Relaxed structures: F-43m GaAs(110) on Pm-3m RbCaF3(110)

4 cells of GaAs(110) on 3 of RbCaF3(110), with [1-10] along [1-11]; the film is strained by −3.8% and −3.8% in the plane and +2.4% along its normal. The learned potential PET-MAD placed the film on the substrate, for up to three pairs of terminations. DFT then relaxed up to 6 Å on each side of the interface, with the rest of the substrate held and the rest of the film rigid, and the same atoms of each slab alone.

The interface (48 As, 18 Ca, 54 F, 48 Ga and 18 Rb atoms), relaxed in r2SCAN+rVV10:
186
Lattice="4.4376 6.2758 0 -8.8753 6.2758 0 0 0 56" pbc="T T F"
F -2.216 1.978 6.852
F -6.654 8.254 6.852
F -2.216 8.254 6.852
F -4.434 5.999 7.751
F 0.004 5.999 7.751
F -4.434 12.275 7.751
Ca -6.652 6.368 7.875
Ca -2.214 6.368 7.875
Ca 2.224 6.368 7.875
Rb 0.003 3.101 7.958
Rb -4.435 9.377 7.958
Rb 0.003 9.377 7.958
F -2.219 4.557 9.239
F 2.219 4.557 9.239
F -2.219 10.833 9.239
F -6.662 7.575 9.686
F -2.224 7.575 9.686
F 2.213 7.575 9.686
Ca -2.217 3.124 10.975
F -4.436 3.17 10.997
F 0.002 3.17 10.997
Ca -6.654 9.4 10.975
F -4.436 9.446 10.997
Ca -2.217 9.4 10.975
Rb -4.436 6.248 11.069
Rb 0.001 6.248 11.069
Rb -4.437 12.524 11.069
F -2.219 1.569 12.567
F -6.656 4.707 12.567
F -2.219 4.707 12.567
F 2.219 4.707 12.567
F -6.656 7.845 12.567
F -2.219 7.845 12.567
F 0 0 14.136
Rb -4.438 3.138 14.136
Rb 0 3.138 14.136
Ca -6.656 6.276 14.136
F -4.438 6.276 14.136
Ca -2.219 6.276 14.136
F 0 6.276 14.136
Ca 2.219 6.276 14.136
Rb -4.438 9.414 14.136
F -2.219 1.569 15.705
F -6.657 4.707 15.705
F -2.219 4.707 15.705
F 2.219 4.707 15.705
F -6.656 7.845 15.705
F -2.219 7.845 15.705
Rb 0 0 17.274
F -4.438 3.138 17.274
Ca -2.219 3.138 17.274
F 0 3.138 17.274
Ca 2.219 3.138 17.274
Rb -4.438 6.276 17.274
Rb 0 6.276 17.274
F -4.438 9.414 17.274
Ca -2.219 9.414 17.274
F -2.219 1.569 18.843
F -6.656 4.707 18.843
F -2.219 4.707 18.843
F 2.219 4.707 18.843
F -6.656 7.845 18.843
F -2.219 7.845 18.843
Rb -0.017 3.147 20.326
F -4.43 6.315 20.346
Rb -4.445 9.396 20.295
F -4.428 12.523 20.287
F -0.002 6.242 20.397
Ca -6.64 6.267 20.381
Ca -2.219 6.287 20.44
Ca 2.219 6.287 20.396
Rb -0.004 9.398 20.521
F -6.708 7.933 21.825
F -2.338 4.667 21.984
F 2.235 7.822 22.014
F -6.56 4.809 22.11
F 2.301 4.865 22.076
F -2.162 7.826 22.109
F -4.426 9.244 23.011
F 0.035 3.167 23.114
Rb -8.754 6.435 23.132
Rb -4.444 6.411 23.31
Rb -0.05 6.246 23.389
F 0.001 9.176 23.443
Ca -6.599 9.435 23.443
Ca -2.169 3.113 23.585
Ca -2.32 9.53 23.704
F -1.869 4.82 24.944
F -6.488 7.691 24.86
F -3.778 10.916 25.062
As 1.717 4.543 26.11
As -0.687 1.402 26.151
As -4.983 4.546 26.181
As -2.739 7.693 26.169
Ga -7.299 8.419 26.485
Ga -4.894 11.562 26.495
Ga -2.743 5.33 26.587
Ga -0.641 8.564 26.86
Ga -1.468 2.044 28.346
Ga 0.783 5.146 28.287
Ga -3.725 8.38 28.32
As -1.502 4.437 28.432
Ga -5.898 5.201 28.354
As -5.995 7.595 28.366
As -3.739 10.762 28.444
As 0.715 7.539 28.504
As -0.417 1.325 30.431
As -4.851 4.46 30.431
As 1.793 4.452 30.415
As -2.68 7.6 30.407
Ga -7.018 8.339 30.446
Ga -2.58 5.212 30.46
Ga -0.413 8.346 30.496
Ga -4.822 11.49 30.472
Ga -1.48 2.064 32.493
As -1.523 4.448 32.493
Ga -5.918 5.202 32.493
Ga 0.738 5.202 32.493
As -5.96 7.586 32.493
As 0.696 7.586 32.493
Ga -3.699 8.34 32.493
As -3.741 10.724 32.493
As -0.413 1.31 34.539
As -4.851 4.448 34.539
As 1.806 4.448 34.539
Ga -2.59 5.202 34.539
As -2.632 7.586 34.539
Ga -7.027 8.34 34.539
Ga -0.371 8.34 34.539
Ga -4.809 11.478 34.539
Ga -1.48 2.064 36.585
As -1.523 4.448 36.585
Ga -5.918 5.202 36.585
Ga 0.738 5.202 36.585
As -5.96 7.586 36.585
As 0.696 7.586 36.585
Ga -3.699 8.34 36.585
As -3.741 10.724 36.585
As -0.413 1.31 38.631
As -4.851 4.448 38.631
As 1.806 4.448 38.631
Ga -2.59 5.202 38.631
As -2.632 7.586 38.631
Ga -7.027 8.34 38.631
Ga -0.371 8.34 38.631
Ga -4.809 11.478 38.631
Ga -1.48 2.064 40.677
As -1.523 4.448 40.677
Ga -5.918 5.202 40.677
Ga 0.738 5.202 40.677
As -5.96 7.586 40.677
As 0.696 7.586 40.677
Ga -3.699 8.34 40.677
As -3.741 10.724 40.677
As -0.413 1.31 42.723
As -4.851 4.448 42.723
As 1.806 4.448 42.723
Ga -2.59 5.202 42.723
As -2.632 7.586 42.723
Ga -7.027 8.34 42.723
Ga -0.371 8.34 42.723
Ga -4.809 11.478 42.723
Ga -1.494 2.074 44.741
Ga -5.932 5.212 44.741
Ga 0.725 5.212 44.741
Ga -3.713 8.35 44.741
As -1.545 4.463 44.791
As -5.982 7.601 44.791
As 0.674 7.601 44.791
As -3.763 10.739 44.791
As -0.411 1.311 46.774
As -4.849 4.449 46.774
As 1.808 4.449 46.774
As -2.63 7.587 46.774
Ga -2.573 5.193 46.915
Ga -7.01 8.331 46.915
Ga -0.354 8.331 46.915
Ga -4.792 11.469 46.915
Ga -1.827 2.305 48.431
Ga -6.264 5.443 48.431
Ga 0.392 5.443 48.431
Ga -4.046 8.581 48.431
As -1.703 4.572 49.141
As -6.141 7.71 49.141
As 0.516 7.71 49.141
As -3.922 10.848 49.141

The strained slab of F-43m GaAs(110) alone (48 As and 48 Ga atoms), relaxed in r2SCAN+rVV10:
96
Lattice="4.4376 6.2758 0 -8.8753 6.2758 0 0 0 38.4" pbc="T T F"
As -0.579 1.435 7.655
As -5.016 4.573 7.655
As 1.64 4.573 7.654
As -2.798 7.711 7.654
Ga 1.518 2.306 8.368
Ga -2.92 5.444 8.368
Ga 3.736 5.444 8.368
Ga -0.702 8.582 8.368
Ga -1.449 2.052 9.883
Ga -5.887 5.19 9.883
Ga 0.769 5.19 9.883
Ga -3.668 8.328 9.883
As -1.511 4.449 10.028
As -5.949 7.587 10.028
As 0.708 7.587 10.028
As -3.73 10.725 10.028
As -0.427 1.329 12.006
As -4.865 4.467 12.006
As 1.791 4.467 12.006
As -2.646 7.605 12.006
Ga -2.593 5.214 12.067
Ga -7.031 8.352 12.067
Ga -0.374 8.352 12.067
Ga -4.812 11.49 12.067
Ga -1.47 2.066 14.086
As -1.513 4.451 14.085
Ga -5.908 5.204 14.086
Ga 0.748 5.204 14.086
As -5.95 7.588 14.085
As 0.706 7.588 14.085
Ga -3.689 8.342 14.086
As -3.732 10.726 14.085
As -0.403 1.313 16.131
As -4.841 4.45 16.131
As 1.815 4.451 16.131
Ga -2.58 5.204 16.132
As -2.622 7.588 16.131
Ga -7.018 8.342 16.132
Ga -0.361 8.342 16.132
Ga -4.799 11.48 16.132
Ga -1.47 2.066 18.178
As -1.513 4.451 18.177
Ga -5.908 5.204 18.178
Ga 0.748 5.204 18.178
As -5.95 7.588 18.177
As 0.706 7.588 18.177
Ga -3.689 8.342 18.178
As -3.732 10.726 18.177
As -0.403 1.313 20.224
As -4.841 4.45 20.224
As 1.815 4.451 20.224
Ga -2.58 5.204 20.224
As -2.622 7.588 20.224
Ga -7.018 8.342 20.224
Ga -0.361 8.342 20.224
Ga -4.799 11.48 20.224
Ga -1.47 2.066 22.27
As -1.513 4.451 22.27
Ga -5.908 5.204 22.27
Ga 0.748 5.204 22.27
As -5.95 7.588 22.27
As 0.706 7.588 22.27
Ga -3.689 8.342 22.27
As -3.732 10.726 22.27
As -0.403 1.313 24.316
As -4.841 4.45 24.316
As 1.815 4.451 24.316
Ga -2.58 5.204 24.316
As -2.622 7.588 24.316
Ga -7.018 8.342 24.316
Ga -0.361 8.342 24.316
Ga -4.799 11.48 24.316
Ga -1.484 2.076 26.334
Ga -5.922 5.214 26.334
Ga 0.735 5.214 26.334
Ga -3.703 8.352 26.334
As -1.535 4.466 26.383
As -5.972 7.604 26.383
As 0.684 7.604 26.383
As -3.753 10.742 26.383
As -0.401 1.313 28.366
As -4.839 4.451 28.366
As 1.818 4.451 28.366
As -2.62 7.589 28.366
Ga -2.563 5.196 28.508
Ga -7.001 8.334 28.508
Ga -0.344 8.334 28.508
Ga -4.782 11.472 28.508
Ga -1.817 2.308 30.024
Ga -6.255 5.446 30.024
Ga 0.402 5.446 30.024
Ga -4.036 8.583 30.024
As -1.693 4.574 30.734
As -6.131 7.712 30.734
As 0.526 7.712 30.734
As -3.912 10.85 30.734
